Relaxed structures: P-3m1 CaMg2Sb2(0001) on Pm-3m BaZrO3(110)

5 cells of CaMg2Sb2(0001) on 4 of BaZrO3(110), with [1-100] along [001]; the film is strained by +4.1% and +2.0% in the plane and −1.8% along its normal. The learned potential PET-MAD placed the film on the substrate, for up to three pairs of terminations. DFT then relaxed up to 6 Å on each side of the interface, with the rest of the substrate held and the rest of the film rigid, and the same atoms of each slab alone.

The interface (28 Ba, 15 Ca, 30 Mg, 84 O, 30 Sb and 28 Zr atoms), relaxed in r2SCAN+rVV10:
215
Lattice="-8.3894 0 0 -4.1947 -11.8644 0 0 0 56" pbc="T T F"
O -10.484 -7.077 7.213
O -6.289 -7.077 7.213
O -6.289 -1.145 7.213
O -2.095 -1.145 7.213
Ba -8.388 -11.811 8.207
Ba -4.193 -11.811 8.207
O -8.386 -9.067 8.155
O -4.192 -9.067 8.155
Ba -8.388 -5.879 8.207
Ba -4.193 -5.879 8.207
O -8.386 -3.135 8.155
O -4.192 -3.135 8.155
Zr -10.486 -8.673 8.28
Zr -6.291 -8.673 8.28
Zr -6.291 -2.741 8.28
Zr -2.096 -2.741 8.28
O -10.486 -10.531 9.601
O -6.291 -10.531 9.601
O -6.291 -4.598 9.601
O -2.096 -4.598 9.601
O -10.488 -7.605 9.927
O -6.294 -7.605 9.927
O -6.294 -1.673 9.927
O -2.099 -1.673 9.927
Zr -10.487 -11.828 11.211
Zr -6.292 -11.828 11.211
O -8.389 -5.95 11.209
O -4.194 -5.95 11.209
Zr -6.292 -5.896 11.211
Zr -2.097 -5.896 11.211
O -8.389 -0.018 11.209
O -4.194 -0.018 11.209
Ba -8.389 -8.891 11.257
Ba -4.194 -8.891 11.257
Ba -8.389 -2.959 11.257
Ba -4.194 -2.959 11.257
O -10.487 -10.381 12.709
O -6.292 -10.381 12.709
O -10.487 -7.415 12.709
O -6.292 -7.415 12.709
O -6.292 -4.449 12.709
O -2.097 -4.449 12.709
O -6.292 -1.483 12.709
O -2.097 -1.483 12.709
Zr -10.487 -8.898 14.192
O -8.389 -8.898 14.192
Zr -6.292 -8.898 14.192
O -4.195 -8.898 14.192
Ba -8.389 -5.932 14.192
Ba -4.195 -5.932 14.192
O -8.389 -2.966 14.192
Zr -6.292 -2.966 14.192
O -4.195 -2.966 14.192
Zr -2.097 -2.966 14.192
Ba -4.195 0 14.192
Ba 0 0 14.192
O -10.487 -10.381 15.675
O -6.292 -10.381 15.675
O -10.487 -7.415 15.675
O -6.292 -7.415 15.675
O -6.292 -4.449 15.675
O -2.097 -4.449 15.675
O -6.292 -1.483 15.675
O -2.097 -1.483 15.675
Ba -8.389 -8.898 17.158
Ba -4.195 -8.898 17.158
O -8.389 -5.932 17.158
Zr -6.292 -5.932 17.158
O -4.195 -5.932 17.158
Zr -2.097 -5.932 17.158
Ba -8.389 -2.966 17.158
Ba -4.195 -2.966 17.158
Zr -6.292 0 17.158
O -4.195 0 17.158
Zr -2.097 0 17.158
O 0 0 17.158
O -10.487 -10.381 18.641
O -6.292 -10.381 18.641
O -10.487 -7.415 18.641
O -6.292 -7.415 18.641
O -6.292 -4.449 18.641
O -2.097 -4.449 18.641
O -6.292 -1.483 18.641
O -2.097 -1.483 18.641
Zr -10.487 -8.898 20.124
O -8.389 -8.898 20.124
Zr -6.292 -8.898 20.124
O -4.195 -8.898 20.124
Ba -8.389 -5.932 20.124
Ba -4.195 -5.932 20.124
O -8.389 -2.966 20.124
Zr -6.292 -2.966 20.124
O -4.195 -2.966 20.124
Zr -2.097 -2.966 20.124
Ba -4.195 0 20.124
Ba 0 0 20.124
O -10.487 -10.381 21.607
O -6.292 -10.381 21.607
O -10.487 -7.415 21.607
O -6.292 -7.415 21.607
O -6.292 -4.449 21.607
O -2.097 -4.449 21.607
O -6.292 -1.483 21.607
O -2.097 -1.483 21.607
Ba -8.355 -8.879 23.026
Ba -4.216 -8.874 23.018
O -4.192 -11.851 23.053
Zr -6.286 -11.837 23.113
O -8.387 -5.906 23.051
Zr -6.296 -5.924 23.12
O -4.193 -5.933 23.091
Zr -2.092 -5.881 23.105
Ba -8.408 -2.976 23.055
Ba -4.169 -2.957 23.058
Zr -6.302 -0.006 23.069
O -4.198 -0.028 23.082
O -6.313 -7.644 24.355
O -10.419 -7.531 24.413
O -6.341 -1.712 24.383
O -2.02 -1.667 24.393
O -10.496 -10.656 24.755
O -6.302 -10.592 24.751
O -6.3 -4.726 24.811
O -2.103 -4.605 24.756
O -4.197 -8.99 25.757
Zr -10.473 -8.842 25.848
O -8.363 -9.027 25.921
O -4.17 -3.007 25.873
Zr -6.29 -2.908 25.948
Zr -6.266 -8.774 25.986
O -8.418 -3.133 26.031
Zr -2.097 -2.746 26.022
Ba -8.467 -11.858 26.098
Ba -12.54 -11.833 26.175
Ba -4.135 -5.949 26.173
Ba -8.474 -5.963 26.254
O -6.314 -7.097 27.088
O -2.156 -1.073 27.141
O -6.343 -1.397 27.197
O -10.599 -7.62 27.346
Mg -2.171 -0.147 28.925
Mg -6.224 -6.923 29.026
Mg -10.526 -8.596 29.053
Mg -6.238 -1.73 29.094
Sb -4.929 -9.422 29.472
Sb -4.806 -4.336 29.474
Sb -9.031 -11.205 29.693
Mg -1.974 -4.297 29.723
Sb -8.881 -6.584 30.089
Sb -8.915 -2.013 30.131
Ca -11.815 -11.366 31.605
Ca -7.561 -9.117 31.607
Ca -7.432 -4.304 31.717
Ca -3.452 -1.821 31.738
Ca -3.438 -6.696 31.755
Sb -6.201 -11.402 33.506
Sb -10.405 -9.041 33.474
Sb -6.176 -6.688 33.484
Sb -2.029 -4.291 33.468
Sb -6.183 -1.906 33.49
Mg -8.982 -11.411 34.365
Mg -4.787 -9.038 34.365
Mg -8.982 -6.665 34.365
Mg -4.787 -4.292 34.365
Mg -8.982 -1.919 34.365
Mg -6.198 -11.412 36.376
Mg -10.393 -9.039 36.376
Mg -6.198 -6.666 36.376
Mg -2.003 -4.293 36.376
Mg -6.198 -1.92 36.376
Sb -8.983 -11.411 37.255
Sb -4.789 -9.038 37.255
Sb -8.983 -6.665 37.255
Sb -4.789 -4.292 37.255
Sb -8.983 -1.919 37.255
Ca -11.786 -11.412 39.073
Ca -7.591 -9.039 39.073
Ca -3.397 -6.666 39.073
Ca -7.591 -4.293 39.073
Ca -3.397 -1.92 39.073
Sb -6.199 -11.41 40.89
Sb -10.394 -9.037 40.89
Sb -6.199 -6.664 40.89
Sb -2.004 -4.292 40.89
Sb -6.199 -1.919 40.89
Mg -8.982 -11.411 41.769
Mg -4.787 -9.038 41.769
Mg -8.982 -6.665 41.769
Mg -4.787 -4.292 41.769
Mg -8.982 -1.919 41.769
Mg -6.198 -11.412 43.78
Mg -10.393 -9.039 43.78
Mg -6.198 -6.666 43.78
Mg -2.003 -4.293 43.78
Mg -6.198 -1.92 43.78
Sb -8.983 -11.411 44.659
Sb -4.789 -9.038 44.659
Sb -8.983 -6.665 44.659
Sb -4.789 -4.292 44.659
Sb -8.983 -1.919 44.659
Ca -11.78 -11.413 46.42
Ca -7.585 -9.04 46.42
Ca -3.39 -6.667 46.42
Ca -7.585 -4.294 46.42
Ca -3.39 -1.921 46.42
Sb -6.21 -11.412 48.328
Sb -10.405 -9.04 48.328
Sb -6.21 -6.667 48.328
Sb -2.015 -4.294 48.328
Sb -6.21 -1.921 48.328
Mg -8.995 -11.41 48.835
Mg -4.8 -9.037 48.835
Mg -8.995 -6.664 48.835
Mg -4.8 -4.291 48.835
Mg -8.995 -1.918 48.835

The strained slab of P-3m1 CaMg2Sb2(0001) alone (15 Ca, 30 Mg and 30 Sb atoms), relaxed in r2SCAN+rVV10:
75
Lattice="-8.3894 0 0 -4.1947 -11.8644 0 0 0 33.6" pbc="T T F"
Mg -6.175 -11.402 7.047
Mg -10.372 -9.03 7.044
Mg -6.176 -6.656 7.045
Mg -1.98 -4.283 7.046
Mg -6.176 -1.909 7.042
Sb -8.957 -11.403 7.544
Sb -4.763 -9.03 7.542
Sb -8.958 -6.656 7.542
Sb -4.764 -4.283 7.543
Sb -8.957 -1.911 7.541
Ca -11.772 -11.405 9.447
Ca -7.579 -9.032 9.448
Ca -3.385 -6.66 9.449
Ca -7.579 -4.286 9.447
Ca -3.385 -1.915 9.449
Sb -6.182 -11.406 11.21
Sb -10.377 -9.033 11.211
Sb -6.183 -6.66 11.211
Sb -1.988 -4.288 11.211
Sb -6.182 -1.915 11.211
Mg -8.966 -11.407 12.088
Mg -4.771 -9.034 12.088
Mg -8.966 -6.661 12.088
Mg -4.771 -4.288 12.088
Mg -8.966 -1.915 12.088
Mg -6.182 -11.408 14.099
Mg -10.377 -9.035 14.099
Mg -6.182 -6.662 14.099
Mg -1.987 -4.289 14.099
Mg -6.182 -1.916 14.099
Sb -8.967 -11.407 14.978
Sb -4.773 -9.034 14.978
Sb -8.967 -6.661 14.978
Sb -4.773 -4.288 14.978
Sb -8.967 -1.915 14.978
Ca -11.77 -11.408 16.796
Ca -7.575 -9.035 16.796
Ca -3.381 -6.662 16.796
Ca -7.575 -4.289 16.796
Ca -3.38 -1.916 16.796
Sb -6.183 -11.406 18.613
Sb -10.377 -9.033 18.613
Sb -6.183 -6.66 18.613
Sb -1.988 -4.287 18.613
Sb -6.183 -1.915 18.613
Mg -8.966 -11.407 19.491
Mg -4.771 -9.034 19.491
Mg -8.966 -6.661 19.491
Mg -4.771 -4.288 19.491
Mg -8.966 -1.915 19.491
Mg -6.182 -11.408 21.503
Mg -10.377 -9.035 21.503
Mg -6.182 -6.662 21.503
Mg -1.987 -4.289 21.503
Mg -6.182 -1.916 21.503
Sb -8.967 -11.407 22.382
Sb -4.773 -9.034 22.382
Sb -8.967 -6.661 22.382
Sb -4.773 -4.288 22.382
Sb -8.967 -1.915 22.382
Ca -11.764 -11.409 24.143
Ca -7.569 -9.036 24.143
Ca -3.374 -6.663 24.143
Ca -7.569 -4.29 24.143
Ca -3.374 -1.917 24.143
Sb -6.194 -11.408 26.051
Sb -10.388 -9.036 26.051
Sb -6.194 -6.663 26.051
Sb -1.999 -4.29 26.051
Sb -6.194 -1.917 26.051
Mg -8.979 -11.406 26.558
Mg -4.784 -9.033 26.558
Mg -8.979 -6.66 26.558
Mg -4.784 -4.287 26.558
Mg -8.979 -1.914 26.558
